Computed properties of BaLaSn2O6 (P4/mmm)

BaLaSn2O6 was modelled from BaLaFe2O6 (P4/mmm; itself a constructed crystal) by replacing Fe by Sn.

We optimised the atoms and lattice with plane-wave r2SCAN in VASP, keeping the symmetry. We then ran the hybrid HSE06 (VASP) on the result. For comparison we relaxed it with PBEsol (GPAW).

Computing times, on virtual CPUs of a shared Intel Xeon server
Method | k-points | One run
r2SCAN (VASP) | 8×8×4 | not given
r2SCAN (GPAW) | 8×8×4 | 5.2 min on 8 CPUs
PBEsol (GPAW) | 8×8×4 | 2.5 min on 6 CPUs
MS-B86bl (VASP) | 8×8×4 | not given
MS2 (VASP) | 8×8×4 | not given
HSE06 (VASP) | 8×8×4 | not given
One run is the wall time to compute the 10-atom cell from scratch, at fixed geometry with those k-points, plus any analysis of its bands, orbitals and charges, which differs between methods. HSE06 (VASP) takes its exact exchange from every second k-point along each axis.

A machine-learned potential finds that this structure, once disturbed, distorts and gains at least 76 meV per atom. HSE06 tends to make a metal's bands too wide and its moments too large, so a GGA is often nearer to measurement. The density of states is a broadened average over interpolated bands, and can be 20% or more from the value at the Fermi level itself.

Property | Method and value
Formation energy (eV/atom) | r2SCAN gives −2.455, PBEsol gives −2.278
Volume per atom (Å³) | r2SCAN gives 14.65, PBEsol gives 14.47
Density of states at E_F (states/eV per atom) | r2SCAN gives 0.47, HSE06 gives 0.09, PBEsol gives 0.33

It has no band gap in r2SCAN, and the states at the Fermi level are mainly La f. It has none in HSE06 either. With 10×10×5 k-points in place of 8×8×4, r2SCAN gives a density of states at E_F of 0.74 states/eV per atom. LDA in the program VASP disagrees on the density of states at E_F, giving 0.65 states/eV per atom.

At 0 K, the machine-learned potential PET-OMat-S finds it unstable, with imaginary vibration at the zone centre (down to 107i cm⁻¹).

The crystal is tetragonal (P4/mmm). Its primitive cell in POSCAR format:
BaLaSn2O6
1.0
4.1793 0 0
0 4.1793 0
0 0 8.3893
O Sn Ba La
6 2 1 1
Direct
0.5 0.5 0
0.5 0.5 0.5
0 0.5 0.2752
0 0.5 0.7248
0.5 0 0.2752
0.5 0 0.7248
0.5 0.5 0.2542
0.5 0.5 0.7458
0 0 0
0 0 0.5